Relaxed structures from a DFT study of an adlayer of atomic C on Mo/N-terminated β-Mo2N(001)

They can include metastable forms and reference structures, such as a clean host or a free molecule. Learned potentials proposed many of the starting structures, and made any amorphous part.

A slab (CMo72N36), relaxed in rev-vdW-DF2 with the first 72 atoms held:
109
Lattice="12.0037 0 0 -3.0009 9.0027 0 0 0 25" pbc="T T F"
Mo 1.511 1.5 6
Mo 7.512 1.5 6
Mo -1.49 4.501 6
Mo 4.511 4.501 6
Mo 1.51 7.502 6
Mo 7.512 7.502 6
N 0.01 0 6.094
N 6.012 0 6.094
N 3.011 3.001 6.094
N 9.013 3.001 6.094
N 0.01 6.002 6.094
N 6.012 6.002 6.094
Mo 4.511 1.5 6.188
Mo 10.513 1.5 6.188
Mo 1.511 4.501 6.188
Mo 7.512 4.501 6.188
Mo -1.49 7.502 6.188
Mo 4.511 7.502 6.188
Mo 3.011 0 7.997
Mo 9.013 0 7.997
Mo 0.01 3.001 7.997
Mo 6.012 3.001 7.997
Mo 3.011 6.002 7.997
Mo 9.013 6.002 7.997
N 1.511 1.5 8.091
N 7.512 1.5 8.091
N -1.49 4.501 8.091
N 4.511 4.501 8.091
N 1.51 7.502 8.091
N 7.512 7.502 8.091
Mo 0.01 0 8.185
Mo 6.012 0 8.185
Mo 3.011 3.001 8.185
Mo 9.013 3.001 8.185
Mo 0.01 6.002 8.185
Mo 6.012 6.002 8.185
Mo 4.511 1.5 9.993
Mo 10.513 1.5 9.993
Mo 1.511 4.501 9.993
Mo 7.512 4.501 9.993
Mo -1.49 7.502 9.993
Mo 4.511 7.502 9.993
N 3.011 0 10.088
N 9.013 0 10.088
N 0.01 3.001 10.088
N 6.012 3.001 10.088
N 3.011 6.002 10.088
N 9.013 6.002 10.088
Mo 1.511 1.5 10.182
Mo 7.512 1.5 10.182
Mo -1.49 4.501 10.182
Mo 4.511 4.501 10.182
Mo 1.51 7.502 10.182
Mo 7.512 7.502 10.182
Mo 0.01 0 11.99
Mo 6.012 0 11.99
Mo 3.011 3.001 11.99
Mo 9.013 3.001 11.99
Mo 0.01 6.002 11.99
Mo 6.012 6.002 11.99
N 4.511 1.5 12.084
N 10.513 1.5 12.084
N 1.511 4.501 12.084
N 7.512 4.501 12.084
N -1.49 7.502 12.084
N 4.511 7.502 12.084
Mo 3.011 0 12.178
Mo 9.013 0 12.178
Mo 0.01 3.001 12.178
Mo 6.012 3.001 12.178
Mo 3.011 6.002 12.178
Mo 9.013 6.002 12.178
N 0.008 0.004 14.058
N 2.996 3.01 14.067
N 9.016 2.996 14.058
N -0.004 6.025 14.055
N 6.027 5.977 14.055
N 3.026 8.993 14.067
Mo 1.512 1.506 14.159
Mo 4.512 1.5 14.202
Mo 7.512 1.494 14.158
Mo -1.501 4.508 14.16
Mo 1.497 4.527 14.242
Mo 4.511 4.486 14.163
Mo 1.513 7.516 14.163
Mo 4.526 7.475 14.242
Mo 7.524 7.493 14.16
Mo 10.514 1.5 14.268
Mo 7.55 4.527 14.256
Mo -1.528 7.476 14.256
Mo 0.014 3.015 15.992
Mo 3.011 6.001 15.994
Mo 9.013 6.001 15.992
Mo 6.008 8.988 15.992
Mo 3.048 0.046 16.096
Mo 5.933 0.062 16.083
Mo 3.09 2.938 16.084
Mo 5.975 2.953 16.096
Mo 9.031 3.011 16.056
Mo 0.006 5.983 16.05
Mo 6.015 6.021 16.05
Mo 8.995 8.992 16.056
N 1.448 1.51 16.294
N 7.576 1.489 16.294
N -1.499 4.512 16.343
N 4.519 4.558 16.308
N 1.503 7.445 16.308
N 7.521 7.49 16.343
C 4.512 1.5 16.602

A slab (CMo72N36), relaxed in rev-vdW-DF2 with the first 72 atoms held:
109
Lattice="12.0037 0 0 -3.0009 9.0027 0 0 0 25" pbc="T T F"
Mo 1.511 1.5 6
Mo 7.512 1.5 6
Mo -1.49 4.501 6
Mo 4.511 4.501 6
Mo 1.51 7.502 6
Mo 7.512 7.502 6
N 0.01 0 6.094
N 6.012 0 6.094
N 3.011 3.001 6.094
N 9.013 3.001 6.094
N 0.01 6.002 6.094
N 6.012 6.002 6.094
Mo 4.511 1.5 6.188
Mo 10.513 1.5 6.188
Mo 1.511 4.501 6.188
Mo 7.512 4.501 6.188
Mo -1.49 7.502 6.188
Mo 4.511 7.502 6.188
Mo 3.011 0 7.997
Mo 9.013 0 7.997
Mo 0.01 3.001 7.997
Mo 6.012 3.001 7.997
Mo 3.011 6.002 7.997
Mo 9.013 6.002 7.997
N 1.511 1.5 8.091
N 7.512 1.5 8.091
N -1.49 4.501 8.091
N 4.511 4.501 8.091
N 1.51 7.502 8.091
N 7.512 7.502 8.091
Mo 0.01 0 8.185
Mo 6.012 0 8.185
Mo 3.011 3.001 8.185
Mo 9.013 3.001 8.185
Mo 0.01 6.002 8.185
Mo 6.012 6.002 8.185
Mo 4.511 1.5 9.993
Mo 10.513 1.5 9.993
Mo 1.511 4.501 9.993
Mo 7.512 4.501 9.993
Mo -1.49 7.502 9.993
Mo 4.511 7.502 9.993
N 3.011 0 10.088
N 9.013 0 10.088
N 0.01 3.001 10.088
N 6.012 3.001 10.088
N 3.011 6.002 10.088
N 9.013 6.002 10.088
Mo 1.511 1.5 10.182
Mo 7.512 1.5 10.182
Mo -1.49 4.501 10.182
Mo 4.511 4.501 10.182
Mo 1.51 7.502 10.182
Mo 7.512 7.502 10.182
Mo 0.01 0 11.99
Mo 6.012 0 11.99
Mo 3.011 3.001 11.99
Mo 9.013 3.001 11.99
Mo 0.01 6.002 11.99
Mo 6.012 6.002 11.99
N 4.511 1.5 12.084
N 10.513 1.5 12.084
N 1.511 4.501 12.084
N 7.512 4.501 12.084
N -1.49 7.502 12.084
N 4.511 7.502 12.084
Mo 3.011 0 12.178
Mo 9.013 0 12.178
Mo 0.01 3.001 12.178
Mo 6.012 3.001 12.178
Mo 3.011 6.002 12.178
Mo 9.013 6.002 12.178
N 0.014 0.004 14.047
Mo 1.508 1.491 14.137
Mo 7.539 1.476 14.144
N 3.026 3.019 14.072
N 9.008 2.994 14.062
N 0.002 5.994 14.052
N 6.008 6.005 14.075
Mo 1.47 7.531 14.114
Mo 7.493 7.523 14.145
N 3.001 8.994 14.051
Mo -1.498 4.507 14.153
Mo 4.486 4.531 14.214
Mo 4.487 1.483 14.262
Mo 10.505 1.49 14.263
Mo 1.524 4.492 14.264
Mo 7.496 4.504 14.269
Mo -1.482 7.505 14.26
Mo 4.523 7.514 14.272
Mo 6.016 2.984 15.947
Mo 6.006 0.03 16.041
Mo 9.02 0.015 15.976
Mo 0.008 2.993 15.961
Mo 0.036 5.988 16.045
Mo 3.054 6.03 16.029
Mo 9.019 5.999 15.964
Mo -2.987 8.987 16.047
Mo 0.001 8.992 15.981
Mo 3 2.953 16.073
Mo 9.017 3.003 16.056
Mo 6.061 6.013 16.114
N 1.484 1.476 16.323
N 7.526 1.493 16.331
N -1.484 4.506 16.32
N 1.515 7.512 16.303
N 7.523 7.51 16.325
C 4.472 4.359 16.66
N 4.512 5.518 17.378

A slab (C4Mo72N36), relaxed in rev-vdW-DF2 with the first 72 atoms held:
112
Lattice="12.0037 0 0 -3.0009 9.0027 0 0 0 25" pbc="T T F"
Mo 1.511 1.5 6
Mo 7.512 1.5 6
Mo -1.49 4.501 6
Mo 4.511 4.501 6
Mo 1.51 7.502 6
Mo 7.512 7.502 6
N 0.01 0 6.094
N 6.012 0 6.094
N 3.011 3.001 6.094
N 9.013 3.001 6.094
N 0.01 6.002 6.094
N 6.012 6.002 6.094
Mo 4.511 1.5 6.188
Mo 10.513 1.5 6.188
Mo 1.511 4.501 6.188
Mo 7.512 4.501 6.188
Mo -1.49 7.502 6.188
Mo 4.511 7.502 6.188
Mo 3.011 0 7.997
Mo 9.013 0 7.997
Mo 0.01 3.001 7.997
Mo 6.012 3.001 7.997
Mo 3.011 6.002 7.997
Mo 9.013 6.002 7.997
N 1.511 1.5 8.091
N 7.512 1.5 8.091
N -1.49 4.501 8.091
N 4.511 4.501 8.091
N 1.51 7.502 8.091
N 7.512 7.502 8.091
Mo 0.01 0 8.185
Mo 6.012 0 8.185
Mo 3.011 3.001 8.185
Mo 9.013 3.001 8.185
Mo 0.01 6.002 8.185
Mo 6.012 6.002 8.185
Mo 4.511 1.5 9.993
Mo 10.513 1.5 9.993
Mo 1.511 4.501 9.993
Mo 7.512 4.501 9.993
Mo -1.49 7.502 9.993
Mo 4.511 7.502 9.993
N 3.011 0 10.088
N 9.013 0 10.088
N 0.01 3.001 10.088
N 6.012 3.001 10.088
N 3.011 6.002 10.088
N 9.013 6.002 10.088
Mo 1.511 1.5 10.182
Mo 7.512 1.5 10.182
Mo -1.49 4.501 10.182
Mo 4.511 4.501 10.182
Mo 1.51 7.502 10.182
Mo 7.512 7.502 10.182
Mo 0.01 0 11.99
Mo 6.012 0 11.99
Mo 3.011 3.001 11.99
Mo 9.013 3.001 11.99
Mo 0.01 6.002 11.99
Mo 6.012 6.002 11.99
N 4.511 1.5 12.084
N 10.513 1.5 12.084
N 1.511 4.501 12.084
N 7.512 4.501 12.084
N -1.49 7.502 12.084
N 4.511 7.502 12.084
Mo 3.011 0 12.178
Mo 9.013 0 12.178
Mo 0.01 3.001 12.178
Mo 6.012 3.001 12.178
Mo 3.011 6.002 12.178
Mo 9.013 6.002 12.178
N 0 0.03 14.084
N 3.034 2.993 14.076
N 9.003 2.998 14.066
Mo 4.531 4.5 14.122
Mo 10.494 4.506 14.132
N -0.012 6.012 14.074
N 6.022 6.007 14.065
N 3.022 8.975 14.083
Mo 10.442 1.438 14.175
Mo 1.51 1.526 14.198
Mo 4.523 1.509 14.209
Mo 7.52 1.498 14.189
Mo 1.512 4.502 14.156
Mo 7.514 4.503 14.192
Mo -1.499 7.497 14.209
Mo 1.511 7.48 14.194
Mo 7.505 7.503 14.19
Mo 4.583 7.567 14.173
Mo 9.016 0.004 15.997
Mo 5.861 0.165 16.084
Mo 2.919 2.982 16.117
Mo 0.105 3.119 16.102
Mo 8.849 3.093 16.089
Mo 2.908 5.876 16.099
Mo 6.174 5.909 16.088
Mo 0.093 6.004 16.116
Mo -2.844 8.835 16.085
Mo 5.996 3.042 16.179
N 10.5 4.428 16.23
N 4.521 4.573 16.218
Mo 9.025 5.96 16.181
Mo 0.009 8.999 16.183
N 7.544 1.431 16.338
N 1.41 1.474 16.336
N 1.606 7.523 16.329
N 7.48 7.567 16.34
C 4.447 1.596 16.582
C -1.426 7.405 16.581
C 1.51 4.496 16.676
C 7.51 4.501 16.713

A slab (C4Mo72N36), relaxed in rev-vdW-DF2 with the first 72 atoms held:
112
Lattice="12.0037 0 0 -3.0009 9.0027 0 0 0 25" pbc="T T F"
Mo 1.511 1.5 6
Mo 7.512 1.5 6
Mo -1.49 4.501 6
Mo 4.511 4.501 6
Mo 1.51 7.502 6
Mo 7.512 7.502 6
N 0.01 0 6.094
N 6.012 0 6.094
N 3.011 3.001 6.094
N 9.013 3.001 6.094
N 0.01 6.002 6.094
N 6.012 6.002 6.094
Mo 4.511 1.5 6.188
Mo 10.513 1.5 6.188
Mo 1.511 4.501 6.188
Mo 7.512 4.501 6.188
Mo -1.49 7.502 6.188
Mo 4.511 7.502 6.188
Mo 3.011 0 7.997
Mo 9.013 0 7.997
Mo 0.01 3.001 7.997
Mo 6.012 3.001 7.997
Mo 3.011 6.002 7.997
Mo 9.013 6.002 7.997
N 1.511 1.5 8.091
N 7.512 1.5 8.091
N -1.49 4.501 8.091
N 4.511 4.501 8.091
N 1.51 7.502 8.091
N 7.512 7.502 8.091
Mo 0.01 0 8.185
Mo 6.012 0 8.185
Mo 3.011 3.001 8.185
Mo 9.013 3.001 8.185
Mo 0.01 6.002 8.185
Mo 6.012 6.002 8.185
Mo 4.511 1.5 9.993
Mo 10.513 1.5 9.993
Mo 1.511 4.501 9.993
Mo 7.512 4.501 9.993
Mo -1.49 7.502 9.993
Mo 4.511 7.502 9.993
N 3.011 0 10.088
N 9.013 0 10.088
N 0.01 3.001 10.088
N 6.012 3.001 10.088
N 3.011 6.002 10.088
N 9.013 6.002 10.088
Mo 1.511 1.5 10.182
Mo 7.512 1.5 10.182
Mo -1.49 4.501 10.182
Mo 4.511 4.501 10.182
Mo 1.51 7.502 10.182
Mo 7.512 7.502 10.182
Mo 0.01 0 11.99
Mo 6.012 0 11.99
Mo 3.011 3.001 11.99
Mo 9.013 3.001 11.99
Mo 0.01 6.002 11.99
Mo 6.012 6.002 11.99
N 4.511 1.5 12.084
N 10.513 1.5 12.084
N 1.511 4.501 12.084
N 7.512 4.501 12.084
N -1.49 7.502 12.084
N 4.511 7.502 12.084
Mo 3.011 0 12.178
Mo 9.013 0 12.178
Mo 0.01 3.001 12.178
Mo 6.012 3.001 12.178
Mo 3.011 6.002 12.178
Mo 9.013 6.002 12.178
N 3.022 3.002 14.082
N 9.024 3.003 14.082
Mo -1.51 4.535 14.139
Mo 4.492 4.534 14.139
N 0.015 6.013 14.063
N 6.016 6.013 14.063
N -2.97 8.998 14.081
N 3.032 8.998 14.082
Mo 1.557 1.478 14.197
Mo 4.489 1.461 14.195
Mo 7.559 1.478 14.198
Mo 10.491 1.461 14.195
Mo 1.557 4.549 14.189
Mo 7.559 4.549 14.189
Mo -1.484 7.506 14.165
Mo 1.515 7.499 14.189
Mo 4.518 7.506 14.165
Mo 7.517 7.499 14.189
Mo 3.074 0.072 16.111
Mo 5.85 0.119 16.091
Mo 9.076 0.072 16.112
Mo 11.852 0.119 16.09
Mo 2.944 2.95 16.122
Mo 8.946 2.95 16.122
Mo 0.161 5.874 16.075
Mo 2.94 5.888 16.102
Mo 6.163 5.874 16.076
Mo 8.942 5.888 16.101
Mo -0.017 3.005 16.151
Mo 5.985 3.005 16.151
N -1.477 4.568 16.25
N 4.524 4.568 16.25
N 1.484 1.385 16.334
N 7.486 1.385 16.334
N 1.515 7.492 16.325
N 7.516 7.492 16.325
C 4.469 1.577 16.611
C 10.471 1.577 16.611
C 1.532 4.417 16.626
C 7.534 4.417 16.626

A slab (C6Mo72N36), relaxed in rev-vdW-DF2 with the first 72 atoms held:
114
Lattice="12.0037 0 0 -3.0009 9.0027 0 0 0 25" pbc="T T F"
Mo 1.511 1.5 6
Mo 7.512 1.5 6
Mo -1.49 4.501 6
Mo 4.511 4.501 6
Mo 1.51 7.502 6
Mo 7.512 7.502 6
N 0.01 0 6.094
N 6.012 0 6.094
N 3.011 3.001 6.094
N 9.013 3.001 6.094
N 0.01 6.002 6.094
N 6.012 6.002 6.094
Mo 4.511 1.5 6.188
Mo 10.513 1.5 6.188
Mo 1.511 4.501 6.188
Mo 7.512 4.501 6.188
Mo -1.49 7.502 6.188
Mo 4.511 7.502 6.188
Mo 3.011 0 7.997
Mo 9.013 0 7.997
Mo 0.01 3.001 7.997
Mo 6.012 3.001 7.997
Mo 3.011 6.002 7.997
Mo 9.013 6.002 7.997
N 1.511 1.5 8.091
N 7.512 1.5 8.091
N -1.49 4.501 8.091
N 4.511 4.501 8.091
N 1.51 7.502 8.091
N 7.512 7.502 8.091
Mo 0.01 0 8.185
Mo 6.012 0 8.185
Mo 3.011 3.001 8.185
Mo 9.013 3.001 8.185
Mo 0.01 6.002 8.185
Mo 6.012 6.002 8.185
Mo 4.511 1.5 9.993
Mo 10.513 1.5 9.993
Mo 1.511 4.501 9.993
Mo 7.512 4.501 9.993
Mo -1.49 7.502 9.993
Mo 4.511 7.502 9.993
N 3.011 0 10.088
N 9.013 0 10.088
N 0.01 3.001 10.088
N 6.012 3.001 10.088
N 3.011 6.002 10.088
N 9.013 6.002 10.088
Mo 1.511 1.5 10.182
Mo 7.512 1.5 10.182
Mo -1.49 4.501 10.182
Mo 4.511 4.501 10.182
Mo 1.51 7.502 10.182
Mo 7.512 7.502 10.182
Mo 0.01 0 11.99
Mo 6.012 0 11.99
Mo 3.011 3.001 11.99
Mo 9.013 3.001 11.99
Mo 0.01 6.002 11.99
Mo 6.012 6.002 11.99
N 4.511 1.5 12.084
N 10.513 1.5 12.084
N 1.511 4.501 12.084
N 7.512 4.501 12.084
N -1.49 7.502 12.084
N 4.511 7.502 12.084
Mo 3.011 0 12.178
Mo 9.013 0 12.178
Mo 0.01 3.001 12.178
Mo 6.012 3.001 12.178
Mo 3.011 6.002 12.178
Mo 9.013 6.002 12.178
Mo 1.511 1.474 14.074
Mo 7.513 1.473 14.076
N 2.997 2.989 14.086
N 8.998 2.99 14.085
N -0.001 6.001 14.108
N 6 6.002 14.109
N 2.999 8.985 14.075
N 9.001 8.985 14.075
Mo 4.463 1.452 14.208
Mo 10.464 1.452 14.207
Mo 1.505 4.505 14.21
Mo 4.466 4.514 14.234
Mo 7.507 4.505 14.211
Mo 10.468 4.514 14.233
Mo -1.518 7.468 14.205
Mo 1.518 7.505 14.234
Mo 4.484 7.469 14.206
Mo 7.519 7.506 14.235
Mo 5.862 0.08 16.119
Mo 11.865 0.076 16.119
N 1.507 1.482 16.139
N 7.508 1.482 16.143
Mo 3.111 3.094 16.118
Mo 9.114 3.089 16.117
Mo 0.192 5.922 16.148
Mo 6.196 5.918 16.149
Mo 3.065 0.065 16.169
Mo 9.068 0.066 16.169
Mo 0.027 2.99 16.151
Mo 6.029 2.99 16.152
Mo 2.977 5.987 16.199
Mo 8.98 5.987 16.199
C -1.486 7.531 16.309
C 4.516 7.531 16.305
N -1.442 4.6 16.363
N 4.561 4.601 16.365
N 1.5 7.51 16.406
N 7.499 7.508 16.406
C 4.504 1.585 16.605
C 10.509 1.583 16.605
C 1.539 4.41 16.603
C 7.544 4.408 16.604

A slab (C7Mo72N36), relaxed in rev-vdW-DF2 with the first 72 atoms held:
115
Lattice="12.0037 0 0 -3.0009 9.0027 0 0 0 25" pbc="T T F"
Mo 1.511 1.5 6
Mo 7.512 1.5 6
Mo -1.49 4.501 6
Mo 4.511 4.501 6
Mo 1.51 7.502 6
Mo 7.512 7.502 6
N 0.01 0 6.094
N 6.012 0 6.094
N 3.011 3.001 6.094
N 9.013 3.001 6.094
N 0.01 6.002 6.094
N 6.012 6.002 6.094
Mo 4.511 1.5 6.188
Mo 10.513 1.5 6.188
Mo 1.511 4.501 6.188
Mo 7.512 4.501 6.188
Mo -1.49 7.502 6.188
Mo 4.511 7.502 6.188
Mo 3.011 0 7.997
Mo 9.013 0 7.997
Mo 0.01 3.001 7.997
Mo 6.012 3.001 7.997
Mo 3.011 6.002 7.997
Mo 9.013 6.002 7.997
N 1.511 1.5 8.091
N 7.512 1.5 8.091
N -1.49 4.501 8.091
N 4.511 4.501 8.091
N 1.51 7.502 8.091
N 7.512 7.502 8.091
Mo 0.01 0 8.185
Mo 6.012 0 8.185
Mo 3.011 3.001 8.185
Mo 9.013 3.001 8.185
Mo 0.01 6.002 8.185
Mo 6.012 6.002 8.185
Mo 4.511 1.5 9.993
Mo 10.513 1.5 9.993
Mo 1.511 4.501 9.993
Mo 7.512 4.501 9.993
Mo -1.49 7.502 9.993
Mo 4.511 7.502 9.993
N 3.011 0 10.088
N 9.013 0 10.088
N 0.01 3.001 10.088
N 6.012 3.001 10.088
N 3.011 6.002 10.088
N 9.013 6.002 10.088
Mo 1.511 1.5 10.182
Mo 7.512 1.5 10.182
Mo -1.49 4.501 10.182
Mo 4.511 4.501 10.182
Mo 1.51 7.502 10.182
Mo 7.512 7.502 10.182
Mo 0.01 0 11.99
Mo 6.012 0 11.99
Mo 3.011 3.001 11.99
Mo 9.013 3.001 11.99
Mo 0.01 6.002 11.99
Mo 6.012 6.002 11.99
N 4.511 1.5 12.084
N 10.513 1.5 12.084
N 1.511 4.501 12.084
N 7.512 4.501 12.084
N -1.49 7.502 12.084
N 4.511 7.502 12.084
Mo 3.011 0 12.178
Mo 9.013 0 12.178
Mo 0.01 3.001 12.178
Mo 6.012 3.001 12.178
Mo 3.011 6.002 12.178
Mo 9.013 6.002 12.178
Mo 1.543 1.504 14.005
N 0.025 0.027 14.071
N 6.011 0.001 14.073
N 3.027 3.012 14.114
N 8.982 3.014 14.096
N 0.008 5.991 14.056
N 5.991 6.016 14.102
Mo 1.528 7.499 14.097
Mo 7.511 1.479 14.201
Mo 10.51 1.504 14.204
Mo 4.534 1.562 14.248
Mo 7.483 4.526 14.216
Mo 10.48 4.527 14.194
Mo 1.572 4.57 14.188
Mo -1.467 7.526 14.193
Mo 4.547 7.509 14.217
Mo 7.529 7.542 14.2
Mo 4.449 4.535 14.284
Mo 5.976 0.124 16.11
N 1.546 1.534 16.052
Mo -0.052 2.942 16.105
Mo 9.107 2.85 16.132
Mo -0.12 6.061 16.09
Mo 8.923 8.908 16.102
Mo -0.035 8.964 16.125
Mo 3.058 3.022 16.245
Mo 6.008 3.01 16.218
Mo 5.999 5.853 16.175
Mo 9.062 6.033 16.18
N 1.572 7.439 16.169
Mo 6.018 8.996 16.189
C 1.377 4.472 16.308
N 10.475 4.482 16.324
Mo 3.049 5.883 16.261
N 7.454 7.431 16.31
N 7.515 1.512 16.381
C 7.598 4.47 16.411
C 4.487 7.523 16.422
C 10.564 1.425 16.613
C 4.461 1.467 16.577
C -1.507 7.566 16.604
C 4.743 4.502 17.124
N 3.576 4.428 17.7

A slab (C7Mo72N36), relaxed in rev-vdW-DF2 with the first 72 atoms held:
115
Lattice="12.0037 0 0 -3.0009 9.0027 0 0 0 25" pbc="T T F"
Mo 1.511 1.5 6
Mo 7.512 1.5 6
Mo -1.49 4.501 6
Mo 4.511 4.501 6
Mo 1.51 7.502 6
Mo 7.512 7.502 6
N 0.01 0 6.094
N 6.012 0 6.094
N 3.011 3.001 6.094
N 9.013 3.001 6.094
N 0.01 6.002 6.094
N 6.012 6.002 6.094
Mo 4.511 1.5 6.188
Mo 10.513 1.5 6.188
Mo 1.511 4.501 6.188
Mo 7.512 4.501 6.188
Mo -1.49 7.502 6.188
Mo 4.511 7.502 6.188
Mo 3.011 0 7.997
Mo 9.013 0 7.997
Mo 0.01 3.001 7.997
Mo 6.012 3.001 7.997
Mo 3.011 6.002 7.997
Mo 9.013 6.002 7.997
N 1.511 1.5 8.091
N 7.512 1.5 8.091
N -1.49 4.501 8.091
N 4.511 4.501 8.091
N 1.51 7.502 8.091
N 7.512 7.502 8.091
Mo 0.01 0 8.185
Mo 6.012 0 8.185
Mo 3.011 3.001 8.185
Mo 9.013 3.001 8.185
Mo 0.01 6.002 8.185
Mo 6.012 6.002 8.185
Mo 4.511 1.5 9.993
Mo 10.513 1.5 9.993
Mo 1.511 4.501 9.993
Mo 7.512 4.501 9.993
Mo -1.49 7.502 9.993
Mo 4.511 7.502 9.993
N 3.011 0 10.088
N 9.013 0 10.088
N 0.01 3.001 10.088
N 6.012 3.001 10.088
N 3.011 6.002 10.088
N 9.013 6.002 10.088
Mo 1.511 1.5 10.182
Mo 7.512 1.5 10.182
Mo -1.49 4.501 10.182
Mo 4.511 4.501 10.182
Mo 1.51 7.502 10.182
Mo 7.512 7.502 10.182
Mo 0.01 0 11.99
Mo 6.012 0 11.99
Mo 3.011 3.001 11.99
Mo 9.013 3.001 11.99
Mo 0.01 6.002 11.99
Mo 6.012 6.002 11.99
N 4.511 1.5 12.084
N 10.513 1.5 12.084
N 1.511 4.501 12.084
N 7.512 4.501 12.084
N -1.49 7.502 12.084
N 4.511 7.502 12.084
Mo 3.011 0 12.178
Mo 9.013 0 12.178
Mo 0.01 3.001 12.178
Mo 6.012 3.001 12.178
Mo 3.011 6.002 12.178
Mo 9.013 6.002 12.178
Mo 7.51 7.51 14.033
Mo 7.494 1.469 14.146
N 3.004 3.005 14.121
N 9.018 2.979 14.1
Mo 1.438 4.399 14.133
N 0.005 5.962 14.092
N 6.022 5.989 14.068
Mo 1.494 7.483 14.076
N -2.963 8.987 14.11
N 2.972 8.99 14.055
Mo 4.436 1.442 14.216
Mo 1.487 1.499 14.247
Mo 10.493 1.474 14.174
Mo -1.492 4.495 14.229
Mo 4.495 4.538 14.222
Mo 7.555 4.503 14.201
Mo -1.541 7.422 14.225
Mo 4.485 7.474 14.171
Mo 6.108 0.029 16.087
Mo 3.188 2.882 16.143
Mo 5.93 5.972 16.1
Mo -0.092 6.112 16.139
Mo 3.139 6.157 16.076
N 7.507 7.512 16.097
Mo 6.003 8.985 16.121
Mo 0.138 0.017 16.165
N 7.521 1.567 16.244
Mo 6.003 3.022 16.173
Mo 8.994 3.132 16.162
Mo 8.986 5.952 16.168
N 1.506 7.435 16.177
Mo 0.016 8.988 16.176
Mo -0.03 2.957 16.291
C 10.521 1.513 16.416
N 4.398 4.525 16.39
C 7.434 4.524 16.5
C -1.524 7.519 16.54
C 4.583 1.411 16.568
C 4.548 7.534 16.612
C 1.541 1.445 16.852
C 10.418 4.51 16.891
N 1.651 2.575 17.528
N -0.419 4.621 17.511

A slab (C7Mo72N36), relaxed in rev-vdW-DF2 with the first 72 atoms held:
115
Lattice="12.0037 0 0 -3.0009 9.0027 0 0 0 25" pbc="T T F"
Mo 1.511 1.5 6
Mo 7.512 1.5 6
Mo -1.49 4.501 6
Mo 4.511 4.501 6
Mo 1.51 7.502 6
Mo 7.512 7.502 6
N 0.01 0 6.094
N 6.012 0 6.094
N 3.011 3.001 6.094
N 9.013 3.001 6.094
N 0.01 6.002 6.094
N 6.012 6.002 6.094
Mo 4.511 1.5 6.188
Mo 10.513 1.5 6.188
Mo 1.511 4.501 6.188
Mo 7.512 4.501 6.188
Mo -1.49 7.502 6.188
Mo 4.511 7.502 6.188
Mo 3.011 0 7.997
Mo 9.013 0 7.997
Mo 0.01 3.001 7.997
Mo 6.012 3.001 7.997
Mo 3.011 6.002 7.997
Mo 9.013 6.002 7.997
N 1.511 1.5 8.091
N 7.512 1.5 8.091
N -1.49 4.501 8.091
N 4.511 4.501 8.091
N 1.51 7.502 8.091
N 7.512 7.502 8.091
Mo 0.01 0 8.185
Mo 6.012 0 8.185
Mo 3.011 3.001 8.185
Mo 9.013 3.001 8.185
Mo 0.01 6.002 8.185
Mo 6.012 6.002 8.185
Mo 4.511 1.5 9.993
Mo 10.513 1.5 9.993
Mo 1.511 4.501 9.993
Mo 7.512 4.501 9.993
Mo -1.49 7.502 9.993
Mo 4.511 7.502 9.993
N 3.011 0 10.088
N 9.013 0 10.088
N 0.01 3.001 10.088
N 6.012 3.001 10.088
N 3.011 6.002 10.088
N 9.013 6.002 10.088
Mo 1.511 1.5 10.182
Mo 7.512 1.5 10.182
Mo -1.49 4.501 10.182
Mo 4.511 4.501 10.182
Mo 1.51 7.502 10.182
Mo 7.512 7.502 10.182
Mo 0.01 0 11.99
Mo 6.012 0 11.99
Mo 3.011 3.001 11.99
Mo 9.013 3.001 11.99
Mo 0.01 6.002 11.99
Mo 6.012 6.002 11.99
N 4.511 1.5 12.084
N 10.513 1.5 12.084
N 1.511 4.501 12.084
N 7.512 4.501 12.084
N -1.49 7.502 12.084
N 4.511 7.502 12.084
Mo 3.011 0 12.178
Mo 9.013 0 12.178
Mo 0.01 3.001 12.178
Mo 6.012 3.001 12.178
Mo 3.011 6.002 12.178
Mo 9.013 6.002 12.178
Mo 1.544 1.505 14.005
N 0.028 0.027 14.072
N 6.012 0 14.072
N 3.028 3.013 14.114
N 8.982 3.012 14.095
N 0.009 5.99 14.056
N 5.993 6.016 14.102
Mo 1.527 7.499 14.099
Mo 7.512 1.479 14.201
Mo 10.511 1.502 14.203
Mo 4.534 1.562 14.248
Mo 7.485 4.525 14.216
Mo 10.48 4.526 14.193
Mo 1.574 4.572 14.188
Mo -1.466 7.527 14.193
Mo 4.548 7.509 14.216
Mo 7.529 7.542 14.201
Mo 4.45 4.535 14.284
Mo 5.973 0.123 16.11
N 1.547 1.534 16.052
Mo -0.051 2.942 16.105
Mo 9.107 2.852 16.131
Mo -0.118 6.065 16.09
Mo 8.923 8.909 16.103
Mo -0.034 8.964 16.126
Mo 3.059 3.023 16.246
Mo 6.009 3.01 16.219
Mo 6.002 5.852 16.175
Mo 9.063 6.033 16.18
N 1.572 7.439 16.173
Mo 6.021 8.998 16.188
C 1.378 4.472 16.307
N 10.478 4.484 16.323
Mo 3.05 5.883 16.261
N 7.455 7.431 16.311
N 7.515 1.51 16.379
C 7.599 4.47 16.412
C 4.487 7.523 16.419
C 10.564 1.427 16.613
C 4.462 1.468 16.578
C -1.508 7.566 16.605
C 4.744 4.501 17.124
N 3.578 4.428 17.7
